Relaxed structures from a DFT study of these cases:
- (1-ethyl-1,4-cyclohexadiene)(ethylbenzene)ruthenium adsorbed on a full inhibitor layer of trimethoxy(propyl)silane (bound by Si(nPr)(OMe)3 + H* → SiC5H13O2* + CH4O; 2.8 per nm²) on amorphous SiO2 with 4.1 OH per nm²
- the reaction [C5H13O2Si]* + Ru(PhEt)(Et-chd) → [C5H13O2Si]Ru(PhEt)* + Et-chd (Ru(PhEt)(Et-chd) = (1-ethyl-1,4-cyclohexadiene)(ethylbenzene)ruthenium) at a full inhibitor layer of trimethoxy(propyl)silane (bound by Si(nPr)(OMe)3 + H* → SiC5H13O2* + CH4O; 2.8 per nm²) on amorphous SiO2 with 4.1 OH per nm²
- the reaction Ru(PhEt)(Et-chd) → Ru(PhEt)* + Et-chd (Ru(PhEt)(Et-chd) = (1-ethyl-1,4-cyclohexadiene)(ethylbenzene)ruthenium) at a full inhibitor layer of trimethoxy(propyl)silane (bound by Si(nPr)(OMe)3 + H* → SiC5H13O2* + CH4O; 2.8 per nm²) on amorphous SiO2 with 4.1 OH per nm²
- the reaction O-H* + Ru(PhEt)(Et-chd) → O-Ru(PhEt)(Et-chd·H)* (Ru(PhEt)(Et-chd) = (1-ethyl-1,4-cyclohexadiene)(ethylbenzene)ruthenium) at a full inhibitor layer of trimethoxy(propyl)silane (bound by Si(nPr)(OMe)3 + H* → SiC5H13O2* + CH4O; 2.8 per nm²) on amorphous SiO2 with 4.1 OH per nm²
- (1-ethyl-1,4-cyclohexadiene)(ethylbenzene)ruthenium adsorbed on a full inhibitor layer of trimethoxy(propyl)silane (bound by Si(nPr)(OMe)3 + H* → SiC5H13O2* + CH4O; 2.8 per nm²), less one molecule per cell, on amorphous SiO2 with 4.1 OH per nm²
- the reaction O-H* + Ru(PhEt)(Et-chd) → O-Ru(PhEt)(Et-chd·H)* (Ru(PhEt)(Et-chd) = (1-ethyl-1,4-cyclohexadiene)(ethylbenzene)ruthenium) at a full inhibitor layer of trimethoxy(propyl)silane (bound by Si(nPr)(OMe)3 + H* → SiC5H13O2* + CH4O; 2.8 per nm²), less one molecule per cell, on amorphous SiO2 with 4.1 OH per nm²
- the reaction [C5H13O2Si]* + Ru(PhEt)(Et-chd) → [C5H13O2Si]Ru(PhEt)* + Et-chd (Ru(PhEt)(Et-chd) = (1-ethyl-1,4-cyclohexadiene)(ethylbenzene)ruthenium) at a full inhibitor layer of trimethoxy(propyl)silane (bound by Si(nPr)(OMe)3 + H* → SiC5H13O2* + CH4O; 2.8 per nm²), less one molecule per cell, on amorphous SiO2 with 4.1 OH per nm²
- the reaction Ru(PhEt)(Et-chd) → Ru(PhEt)* + Et-chd (Ru(PhEt)(Et-chd) = (1-ethyl-1,4-cyclohexadiene)(ethylbenzene)ruthenium) at a full inhibitor layer of trimethoxy(propyl)silane (bound by Si(nPr)(OMe)3 + H* → SiC5H13O2* + CH4O; 2.8 per nm²), less one molecule per cell, on amorphous SiO2 with 4.1 OH per nm²

They can include metastable forms and reference structures, such as a clean host or a free molecule. Learned potentials proposed many of the starting structures, and made any amorphous part.

A slab (C36H82O68RuSi33), relaxed in r2SCAN+rVV10 with the first 34 atoms held:
220
Lattice="12.0481 0 0 -0.1842 12.0409 0 0 0 32.5" pbc="T T F"
H 6.495 8.504 6
H 1.397 2.37 6.221
H 5.891 4.253 6.189
H 11.44 11.547 6.236
O 0.269 11.591 6.618
O 0.771 2.226 6.933
O 8.161 3.645 7.092
H 10.633 4.226 7.212
Si 6.606 3.958 7.436
Si 6.571 8.685 7.449
Si 0.771 0.764 7.654
O 7.192 10.182 7.744
H 2.94 4.14 7.884
Si 9.444 3.98 8.027
O 5.941 2.668 8.148
O 7.549 7.546 8.092
O 5.076 8.57 8.086
O 2.237 0.405 8.21
O 6.488 5.182 8.481
O 9.145 0.083 8.704
O 11.695 0.874 8.784
O 9.067 5.368 8.81
O 3.884 10.753 8.875
O 9.703 2.679 8.951
Si 7.654 6.183 8.968
Si 7.948 10.878 9.001
Si 3.326 0.06 9.347
Si 10.2 1.178 9.301
Si 4.285 9.267 9.312
O 8.806 9.659 9.647
O 2.968 8.441 9.835
O 6.863 11.426 10.101
O 5.329 9.28 10.562
O 2.308 11.819 10.685
Si 3.019 4.307 9.328
O 3.051 5.901 9.469
O 4.477 1.158 9.664
Si 5.364 2.512 9.661
O 4.374 3.732 9.996
O 1.787 3.631 10.139
O 7.319 6.462 10.523
Si 2.859 7.026 10.582
O 6.559 2.64 10.764
O 10.338 1.08 10.902
Si 9.196 9.479 11.217
O 1.411 6.776 11.274
O 10.667 10.051 11.476
O 11.751 3.245 11.577
O 4.126 7.051 11.608
Si 1.319 3.33 11.662
O 9.022 7.966 11.732
Si 7.107 11.476 11.719
O 9.073 3.161 11.824
Si 10.485 2.316 11.936
Si 4.981 8.413 11.926
O 7.94 0.865 12.036
Si 7.604 2.435 11.982
Si 7.677 7.083 11.972
Si 1.98 0.317 12.11
O 8.172 10.349 12.103
O 2.009 1.948 12.186
O 0.274 11.903 12.309
O 6.415 7.97 12.52
O 1.732 4.579 12.641
Si 1.178 6.117 12.745
Si 11.411 10.66 12.773
O 5.9 11.29 12.786
O 4.007 9.291 12.872
O 7.979 5.952 13.059
O 0.308 9.432 13.237
O 2.688 11.629 13.24
O 11.721 6.091 13.346
O 10.724 1.807 13.438
O 7.072 2.826 13.456
H 9.317 3.892 13.594
O 1.927 7.199 13.716
Si 3.325 10.31 13.931
O 10.37 11.264 13.876
Si 1.123 8.518 14.294
Si 5.882 11.384 14.432
Si 10.228 0.701 14.518
O 9.266 4.204 14.506
H 0.987 2.059 14.634
H 5.438 4.781 14.552
Si 8.56 5.667 14.559
H 4.47 3.29 14.669
O 8.674 1.046 14.796
Si 7.333 1.962 14.834
O 6.12 0.885 14.866
Si 11.314 6.503 14.895
O 9.728 6.758 14.901
H 4.598 7.469 14.881
O 2.277 9.49 14.858
O 4.447 10.84 14.939
H 3.707 4.865 14.951
C 4.625 4.289 15.09
H 2.609 1.615 15.229
O 6.982 10.478 15.18
H 2.033 3.296 15.339
O 0.018 7.911 15.297
C 1.735 2.25 15.409
H 9.464 9.318 15.479
O 7.439 5.719 15.696
O 10.998 0.856 15.908
O 11.842 5.388 15.922
H 7.077 6.609 15.913
C 4.878 7.62 15.926
O 6.242 8.043 16
O 7.205 2.872 16.138
H 4.207 8.361 16.366
O 4.903 4.239 16.481
H 4.781 6.674 16.462
Si 6.789 9.515 16.513
C 9.522 9.371 16.566
O 1.202 2.02 16.707
H 10.055 3.562 16.697
O 0.694 11.387 16.705
H 10.007 10.309 16.847
H 10.118 8.535 16.928
Si 0.161 0.799 16.995
H 2.487 5.774 17.073
H 2.238 10.113 17.126
H 4.961 1.103 17.195
Si 6.035 3.32 17.208
O 8.24 9.294 17.172
H 2.158 4.104 17.447
H 4.641 10.335 17.355
H 2.624 11.826 17.368
Si 0.144 5.421 17.541
C 1.844 11.064 17.48
C 9.974 3.938 17.718
H 9.283 4.785 17.731
H 9.198 0.17 17.814
C 1.953 5.126 17.781
H 1.51 7.864 17.794
H 0.063 8.88 17.814
C 5.619 10.142 17.805
C 5.303 1.797 17.97
O 11.741 6.882 18.14
O 11.256 4.293 18.236
H 5.966 11.106 18.19
C 0.538 8.013 18.277
H 3.252 2.299 18.373
H 9.564 3.153 18.353
O 6.668 4.238 18.398
H 6.113 1.273 18.495
H 5.45 8.105 18.543
H 1.594 10.971 18.543
C 11.708 0.928 18.768
H 8.224 6.62 18.828
C 9.314 0.044 18.895
C 4.165 2.118 18.948
C 5.502 9.121 18.949
H 10.924 10.886 18.925
H 11.301 1.923 18.973
H 3.608 5.161 19.147
C 2.524 5.316 19.194
H 8.506 11.243 19.202
H 0.61 0.901 19.318
H 0.709 8.216 19.338
H 3.37 9.345 19.307
C 10.587 11.866 19.287
H 8.93 0.949 19.374
H 3.708 0.069 19.484
H 7.607 2.687 19.453
H 4.369 3.053 19.479
H 2.383 6.352 19.524
H 9.804 8.464 19.466
H 6.421 9.151 19.534
C 7.186 3.685 19.604
C 8.096 7.153 19.763
H 1.958 3.336 19.873
C 4.308 9.332 19.87
C 3.927 1.018 19.973
H 7.969 4.343 19.98
C 8.968 8.224 20.112
C 1.904 4.37 20.217
H 6.358 6.031 20.349
H 6.397 3.613 20.36
H 0.851 4.597 20.385
H 11.266 5.996 20.428
H 4.384 10.272 20.418
H 10.655 11.82 20.378
H 4.816 0.868 20.592
H 3.093 1.258 20.638
C 7.025 6.838 20.621
H 4.24 8.522 20.601
H 10.124 3.846 20.853
H 2.416 4.434 21.181
H 11.794 8.328 21.295
C 8.732 8.983 21.283
C 10.847 5.791 21.407
H 9.397 9.801 21.535
H 4.493 5.888 21.567
C 10.376 4.397 21.762
Ru 8.985 6.783 21.774
H 1.683 6.833 21.861
C 6.857 7.5 21.861
C 7.718 8.601 22.179
H 11.106 3.788 22.325
C 11.908 7.926 22.308
H 8.243 4.152 22.487
C 9.13 4.776 22.537
H 5.708 5.001 22.496
C 5.016 5.846 22.525
C 11.024 6.721 22.466
H 1.968 8.478 22.454
C 1.334 7.594 22.564
C 5.75 7.145 22.822
H 5.027 7.971 22.833
H 11.585 8.714 22.996
H 7.564 9.149 23.101
H 4.269 5.646 23.295
C 9.299 5.696 23.605
H 1.477 7.201 23.573
H 6.173 7.11 23.83
C 10.706 6.197 23.856
H 11.409 5.435 24.236
H 8.544 5.785 24.38
H 10.697 7.023 24.572

A slab (C36H82O68RuSi33), relaxed in r2SCAN+rVV10 with the first 34 atoms held:
220
Lattice="12.0481 0 0 -0.1842 12.0409 0 0 0 32.5" pbc="T T F"
H 6.495 8.504 6
H 1.397 2.37 6.221
H 5.891 4.253 6.189
H 11.44 11.547 6.236
O 0.269 11.591 6.618
O 0.771 2.226 6.933
O 8.161 3.645 7.092
H 10.633 4.226 7.212
Si 6.606 3.958 7.436
Si 6.571 8.685 7.449
Si 0.771 0.764 7.654
O 7.192 10.182 7.744
H 2.94 4.14 7.884
Si 9.444 3.98 8.027
O 5.941 2.668 8.148
O 7.549 7.546 8.092
O 5.076 8.57 8.086
O 2.237 0.405 8.21
O 6.488 5.182 8.481
O 9.145 0.083 8.704
O 11.695 0.874 8.784
O 9.067 5.368 8.81
O 3.884 10.753 8.875
O 9.703 2.679 8.951
Si 7.654 6.183 8.968
Si 7.948 10.878 9.001
Si 3.326 0.06 9.347
Si 10.2 1.178 9.301
Si 4.285 9.267 9.312
O 8.806 9.659 9.647
O 2.968 8.441 9.835
O 6.863 11.426 10.101
O 5.329 9.28 10.562
O 2.308 11.819 10.685
Si 3.025 4.305 9.329
O 3.049 5.9 9.468
O 4.475 1.159 9.663
Si 5.367 2.509 9.663
O 4.384 3.736 9.996
O 1.8 3.625 10.147
O 7.314 6.464 10.52
Si 2.855 7.025 10.581
O 6.556 2.618 10.775
O 10.337 1.086 10.903
Si 9.194 9.478 11.217
O 1.407 6.779 11.27
O 10.655 10.068 11.483
O 11.743 3.259 11.553
O 4.125 7.047 11.604
Si 1.312 3.335 11.665
O 9.027 7.962 11.725
Si 7.103 11.467 11.717
O 9.059 3.156 11.836
Si 10.483 2.329 11.93
Si 4.981 8.407 11.924
Si 7.599 2.414 11.996
Si 7.681 7.083 11.966
Si 1.983 0.318 12.112
O 7.95 0.846 12.054
O 8.156 10.332 12.104
O 1.993 1.95 12.2
O 0.283 11.892 12.318
O 6.414 7.961 12.521
O 1.712 4.586 12.646
Si 1.163 6.128 12.744
Si 11.399 10.668 12.785
O 5.879 11.284 12.764
O 4.003 9.276 12.877
O 7.996 5.946 13.042
O 2.706 11.628 13.232
O 11.703 6.112 13.34
O 0.263 9.423 13.264
O 10.745 1.839 13.433
O 7.054 2.781 13.473
H 9.327 3.871 13.651
O 1.916 7.215 13.708
Si 3.322 10.303 13.931
O 10.368 11.3 13.881
Si 1.104 8.52 14.31
Si 5.901 11.31 14.41
Si 10.278 0.743 14.533
H 5.357 4.843 14.502
H 4.479 3.297 14.558
O 9.227 4.199 14.552
Si 8.542 5.672 14.555
O 6.205 0.784 14.909
O 8.733 1.096 14.862
Si 7.344 1.937 14.858
H 3.611 4.812 14.858
Si 11.3 6.496 14.9
O 9.712 6.754 14.921
O 2.25 9.514 14.857
O 4.457 10.811 14.942
C 4.56 4.293 15.006
H 4.332 7.685 14.961
H 1.318 2.288 15.053
O 6.986 10.303 15.053
H 2.585 1.05 15.273
O 0.024 7.884 15.321
H 9.735 9.514 15.513
O 7.372 5.724 15.645
C 2.049 1.873 15.754
H 6.949 6.589 15.842
O 11.11 0.916 15.885
O 11.819 5.329 15.878
H 2.767 2.651 16.013
C 4.632 7.729 16.009
O 7.128 2.864 16.139
O 6.036 7.969 16.098
O 4.809 4.222 16.405
Si 6.833 9.371 16.412
H 4.419 6.765 16.473
H 4.063 8.51 16.515
C 9.515 9.501 16.579
O 8.291 8.811 16.83
O 0.219 10.964 16.785
H 9.468 10.53 16.947
O 1.425 1.447 16.954
H 9.636 3.164 17.026
H 2.263 4.713 16.991
Si 0.101 0.51 17.077
H 10.314 8.974 17.095
H 4.894 1.114 17.151
Si 5.935 3.322 17.175
H 9.303 4.87 17.358
Si -0.027 5.285 17.515
H 0.693 9.113 17.522
H 2.053 10.26 17.46
H 5 10.614 17.49
C 0.984 10.154 17.672
C 6.045 10.398 17.737
H 6.553 11.366 17.655
H 8.991 0.561 17.767
C 9.726 3.951 17.775
C 5.208 1.805 17.943
C 1.742 4.928 17.93
H 5.844 6.083 17.903
O 11.513 6.765 17.998
O 11.095 4.11 18.15
H 2.383 6.98 18.23
H 3.2 2.465 18.338
H 7.569 5.989 18.286
O 6.536 4.194 18.409
H 6.022 1.291 18.473
H 1.756 3.988 18.491
C 6.581 5.603 18.546
H 9.148 3.683 18.659
H 3.579 5.773 18.663
C 2.509 6.003 18.71
H 9.68 7.354 18.734
H 0.805 10.421 18.719
C 11.563 0.805 18.808
H 5.138 7.979 18.845
H 3.26 0.043 18.89
C 9.036 0.501 18.859
H 11.366 1.878 18.904
C 4.042 2.059 18.9
C 10.674 7.072 19.099
H 10.313 10.971 19.076
H 8.843 1.506 19.245
C 6.148 9.877 19.178
H 8.042 11.894 19.198
C 10.2 12.027 19.347
H 0.408 0.63 19.422
H 4.08 9.273 19.409
H 7.144 9.455 19.354
C 5.081 8.843 19.511
C 3.593 0.791 19.614
H 4.32 2.817 19.639
H 6.364 5.855 19.587
H 11.1 7.918 19.644
H 10.569 6.228 19.786
H 6.047 10.72 19.871
H 4.415 0.357 20.191
C 2.081 6.092 20.169
H 2.768 0.987 20.304
H 1.017 6.323 20.26
H 10.392 0.017 20.442
H 8.521 4.988 20.398
H 5.186 8.479 20.537
H 6.416 2.146 20.61
H 10.217 3.19 20.71
H 2.255 5.141 20.679
H 2.637 6.867 20.701
H 9.083 7.993 20.907
H 5.455 4.409 21.021
C 8.972 4.822 21.371
H 7.625 0.216 21.479
C 10.192 3.932 21.509
H 11.162 4.461 21.49
H 7.03 6.714 21.524
C 6.322 2.512 21.625
H 7.979 9.034 21.803
C 5.764 3.804 21.864
C 8.609 8.145 21.877
H 5.133 11.477 22.16
C 7.798 6.911 22.28
C 7.27 0.327 22.507
C 8.665 5.694 22.452
H 9.397 8.352 22.606
C 6.751 1.721 22.709
H 6.367 10.317 22.664
C 9.848 3.283 22.833
Ru 7.762 3.77 22.798
C 5.998 11.333 22.809
H 10.109 2.245 23.014
H 8.13 0.158 23.162
C 5.581 4.282 23.183
H 7.27 7.114 23.218
H 5.14 5.258 23.346
H 10.636 6.028 23.424
C 9.623 5.637 23.63
H 5.654 11.425 23.841
C 9.558 4.153 23.914
C 6.692 2.275 24.016
C 6.081 3.54 24.266
H 9.214 6.208 24.468
H 7.1 1.707 24.844
H 9.591 3.793 24.937
H 6.001 3.916 25.278

A slab (C20H60O68Si33), relaxed in r2SCAN+rVV10 with the first 34 atoms held:
181
Lattice="12.0481 0 0 -0.1842 12.0409 0 0 0 30" pbc="T T F"
H 6.495 8.504 6
H 1.397 2.37 6.221
H 5.891 4.253 6.189
H 11.44 11.547 6.235
O 0.269 11.591 6.618
O 0.771 2.226 6.933
O 8.161 3.645 7.092
H 10.633 4.226 7.212
Si 6.606 3.958 7.436
Si 6.571 8.685 7.449
Si 0.771 0.764 7.654
O 7.192 10.182 7.744
H 2.94 4.14 7.884
Si 9.444 3.98 8.027
O 5.941 2.668 8.148
O 7.549 7.546 8.092
O 5.076 8.57 8.086
O 2.237 0.405 8.21
O 6.488 5.182 8.481
O 9.145 0.083 8.704
O 11.695 0.874 8.784
O 9.067 5.368 8.81
O 3.884 10.753 8.875
O 9.703 2.679 8.951
Si 7.654 6.183 8.968
Si 7.948 10.878 9.001
Si 3.326 0.06 9.346
Si 10.2 1.178 9.301
Si 4.285 9.267 9.312
O 8.806 9.659 9.647
O 2.968 8.441 9.835
O 6.863 11.426 10.101
O 5.329 9.28 10.562
O 2.308 11.819 10.685
Si 3.026 4.305 9.329
O 3.05 5.899 9.468
O 4.475 1.159 9.662
Si 5.368 2.509 9.664
O 4.385 3.736 9.996
O 1.801 3.625 10.146
O 7.312 6.462 10.52
Si 2.855 7.025 10.58
O 6.555 2.615 10.778
O 10.337 1.086 10.903
Si 9.19 9.474 11.219
O 1.405 6.778 11.268
O 11.741 3.261 11.546
O 10.652 10.061 11.487
O 4.123 7.047 11.605
Si 1.31 3.335 11.664
O 9.021 7.958 11.727
Si 7.103 11.468 11.717
O 9.058 3.158 11.833
Si 10.482 2.331 11.927
Si 4.977 8.408 11.924
Si 7.601 2.414 11.998
Si 7.675 7.079 11.968
Si 1.978 0.317 12.111
O 7.953 0.846 12.054
O 8.153 10.33 12.104
O 1.988 1.949 12.2
O 0.279 11.89 12.309
O 6.41 7.962 12.522
O 1.708 4.586 12.645
Si 1.161 6.128 12.742
Si 11.399 10.666 12.784
O 5.877 11.289 12.762
O 4 9.281 12.873
O 7.977 5.94 13.047
O 2.697 11.629 13.236
O 11.699 6.117 13.333
O 0.266 9.423 13.265
O 10.745 1.844 13.43
O 7.063 2.778 13.477
H 9.344 3.876 13.667
O 1.913 7.211 13.709
Si 3.319 10.304 13.931
O 10.372 11.302 13.882
Si 1.105 8.518 14.31
Si 5.9 11.312 14.409
Si 10.288 0.746 14.532
H 5.364 4.854 14.527
H 4.504 3.299 14.59
O 9.229 4.208 14.565
Si 8.535 5.677 14.558
O 6.212 0.783 14.914
O 8.745 1.094 14.87
Si 7.353 1.933 14.863
H 3.62 4.804 14.89
Si 11.285 6.504 14.888
O 9.7 6.775 14.897
H 4.36 7.66 14.935
O 2.254 9.509 14.858
O 4.455 10.815 14.938
C 4.576 4.296 15.037
O 6.984 10.303 15.049
H 1.374 2.351 15.093
H 2.633 1.1 15.293
O 0.024 7.881 15.32
H 9.72 9.444 15.466
O 7.384 5.727 15.667
C 2.094 1.911 15.792
O 11.139 0.922 15.873
O 11.778 5.334 15.873
H 6.956 6.59 15.863
C 4.646 7.715 15.987
H 2.81 2.676 16.087
O 7.139 2.859 16.142
O 6.046 7.964 16.095
O 4.832 4.232 16.434
Si 6.826 9.376 16.411
H 4.433 6.753 16.456
H 4.065 8.496 16.479
C 9.517 9.499 16.533
O 8.29 8.84 16.846
H 9.487 10.55 16.835
O 0.261 10.967 16.753
O 1.451 1.452 16.969
H 2.238 4.831 16.951
Si 0.13 0.507 17.062
H 10.318 8.995 17.069
H 4.857 1.15 17.198
H 9.573 3.08 17.196
Si 5.965 3.328 17.194
H 9.292 4.812 17.4
H 2.092 10.27 17.441
H 4.981 10.635 17.447
Si -0.067 5.296 17.508
H 0.737 9.115 17.485
C 1.022 10.157 17.642
C 6.012 10.392 17.727
H 6.544 11.349 17.685
H 8.997 0.464 17.754
C 9.723 3.923 17.87
C 1.722 5.022 17.898
C 5.231 1.823 17.98
H 5.849 6.077 17.973
O 11.399 6.744 18.015
O 11.116 4.077 18.147
H 2.308 7.094 18.158
O 6.605 4.196 18.407
H 7.568 6.025 18.377
H 6.049 1.283 18.476
H 3.292 2.607 18.483
H 1.789 4.083 18.458
C 6.592 5.595 18.609
H 3.523 5.927 18.647
H 9.528 7.329 18.644
C 2.447 6.132 18.666
H 5.004 7.973 18.749
H 0.832 10.416 18.69
C 9.061 0.414 18.845
C 11.583 0.763 18.795
H 9.193 3.742 18.806
H 3.211 0.154 18.913
H 11.365 1.829 18.916
C 4.121 2.112 18.992
H 10.365 10.904 19.005
C 10.479 6.99 19.066
H 8.873 1.422 19.221
C 6.051 9.836 19.158
H 8.076 11.808 19.207
H 3.96 9.286 19.288
C 10.236 11.948 19.311
H 0.43 0.59 19.406
C 4.943 8.826 19.427
H 7.027 9.381 19.358
C 3.6 0.848 19.663
H 6.347 5.793 19.655
H 10.304 6.095 19.671
H 10.877 7.778 19.71
H 4.488 2.812 19.75
H 5.951 10.666 19.865
C 1.986 6.248 20.112
H 4.396 0.338 20.213
H 0.92 6.476 20.171
H 2.794 1.068 20.367
H 4.991 8.443 20.448
H 10.249 11.943 20.406
H 2.155 5.309 20.645
H 2.525 7.037 20.641

A slab (C20H60O68Si33), relaxed in r2SCAN+rVV10 with the first 34 atoms held:
181
Lattice="12.0481 0 0 -0.1842 12.0409 0 0 0 30" pbc="T T F"
H 6.495 8.504 6
H 1.397 2.37 6.221
H 5.891 4.253 6.189
H 11.44 11.547 6.235
O 0.269 11.591 6.618
O 0.771 2.226 6.933
O 8.161 3.645 7.092
H 10.633 4.226 7.212
Si 6.606 3.958 7.436
Si 6.571 8.685 7.449
Si 0.771 0.764 7.654
O 7.192 10.182 7.744
H 2.94 4.14 7.884
Si 9.444 3.98 8.027
O 5.941 2.668 8.148
O 7.549 7.546 8.092
O 5.076 8.57 8.086
O 2.237 0.405 8.21
O 6.488 5.182 8.481
O 9.145 0.083 8.704
O 11.695 0.874 8.784
O 9.067 5.368 8.81
O 3.884 10.753 8.875
O 9.703 2.679 8.951
Si 7.654 6.183 8.968
Si 7.948 10.878 9.001
Si 3.326 0.06 9.346
Si 10.2 1.178 9.301
Si 4.285 9.267 9.312
O 8.806 9.659 9.647
O 2.968 8.441 9.835
O 6.863 11.426 10.101
O 5.329 9.28 10.562
O 2.308 11.819 10.685
Si 3.022 4.305 9.329
O 3.038 5.899 9.47
O 4.473 1.161 9.663
Si 5.364 2.512 9.661
O 4.382 3.739 9.994
O 1.8 3.614 10.143
O 7.315 6.463 10.52
Si 2.851 7.025 10.583
O 6.558 2.627 10.765
O 10.34 1.085 10.903
Si 9.195 9.48 11.219
O 1.404 6.776 11.278
O 10.659 10.061 11.494
O 11.748 3.26 11.555
O 4.125 7.046 11.603
Si 1.318 3.328 11.664
O 9.024 7.965 11.727
Si 7.105 11.475 11.718
O 9.064 3.165 11.815
Si 10.482 2.334 11.923
Si 4.982 8.405 11.922
Si 7.602 2.431 11.985
Si 7.682 7.079 11.966
Si 1.984 0.31 12.117
O 7.944 0.86 12.05
O 8.161 10.341 12.103
O 1.992 1.942 12.202
O 0.288 11.878 12.332
O 6.415 7.958 12.519
O 1.732 4.579 12.64
Si 1.177 6.118 12.753
Si 11.391 10.665 12.802
O 5.888 11.288 12.772
O 4.006 9.281 12.869
O 7.999 5.938 13.038
O 2.711 11.626 13.238
O 0.237 9.414 13.306
O 10.726 1.849 13.429
O 11.729 6.076 13.377
O 7.058 2.82 13.455
H 9.373 3.859 13.667
O 1.926 7.214 13.708
Si 3.331 10.3 13.933
O 10.349 11.312 13.878
Si 1.11 8.509 14.324
Si 5.895 11.36 14.418
Si 10.246 0.754 14.525
H 5.344 4.835 14.477
Si 8.555 5.665 14.548
H 4.465 3.291 14.555
O 9.241 4.192 14.561
O 8.698 1.108 14.844
Si 7.319 1.97 14.842
H 3.597 4.81 14.834
H 4.408 7.679 14.833
O 6.146 0.85 14.873
Si 11.307 6.477 14.927
O 9.722 6.755 14.898
O 2.265 9.501 14.856
O 4.469 10.806 14.942
C 4.546 4.293 14.989
H 1.307 2.458 15.074
O 7.018 10.438 15.119
H 2.465 1.112 15.28
O 0.056 7.851 15.352
H 9.681 9.319 15.379
O 7.397 5.723 15.65
C 2.004 1.976 15.77
H 6.999 6.611 15.811
O 11.069 0.935 15.881
O 11.779 5.315 15.934
C 4.764 7.669 15.864
O 6.151 8.004 15.904
H 2.788 2.685 16.031
O 7.109 2.887 16.129
H 4.647 6.662 16.262
O 4.792 4.242 16.389
Si 6.845 9.412 16.399
C 9.561 9.477 16.45
H 4.168 8.366 16.454
H 9.637 10.545 16.661
O 0.347 11.063 16.674
O 8.312 8.961 16.903
O 1.346 1.6 16.971
H 2.256 6.683 17
H 10.352 8.946 16.975
Si 0.096 0.56 17.051
H 9.55 2.867 17.105
H 4.785 1.182 17.219
Si 5.924 3.355 17.169
H 9.131 4.571 17.323
H 0.874 9.21 17.359
H 2.184 10.412 17.395
H 4.824 10.324 17.474
H 1.869 4.173 17.589
Si 11.799 5.235 17.579
C 1.114 10.255 17.559
H 8.96 0.224 17.728
C 9.605 3.708 17.796
C 5.853 10.124 17.79
C 5.171 1.871 17.98
H 3.449 5.89 18.002
H 5.818 6.14 17.999
C 2.411 6.235 17.99
O 11.055 6.64 17.99
O 10.969 3.958 18.134
H 6.269 11.104 18.05
C 1.487 5.025 18.163
H 7.567 6.027 18.252
H 3.259 2.762 18.431
O 6.539 4.233 18.386
H 5.969 1.329 18.504
C 6.599 5.633 18.57
H 0.883 10.467 18.608
H 9.053 3.472 18.706
C 9.039 0.124 18.815
C 11.528 0.696 18.788
H 5.385 8.252 18.762
H 2.862 8.158 18.902
H 10.472 10.748 18.895
H 3.077 0.319 18.963
H 11.22 1.733 18.954
C 4.058 2.245 18.966
H 9.575 7.619 18.998
C 5.862 9.204 19.02
C 2.216 7.292 19.068
H 1.184 7.645 19.094
H 8.121 11.425 19.141
H 8.761 1.089 19.245
H 1.487 4.692 19.207
C 10.368 6.897 19.204
H 6.896 8.959 19.286
C 10.257 11.76 19.254
H 0.382 0.573 19.4
H 6.453 5.845 19.632
H 9.92 5.985 19.612
C 3.47 1.04 19.685
H 4.45 2.956 19.701
H 11.049 7.317 19.951
H 4.117 10.062 19.979
H 2.456 6.886 20.054
C 5.153 9.813 20.221
H 4.227 0.533 20.286
H 2.652 1.331 20.348
H 10.272 11.699 20.346
H 5.646 10.736 20.534
H 5.146 9.128 21.072
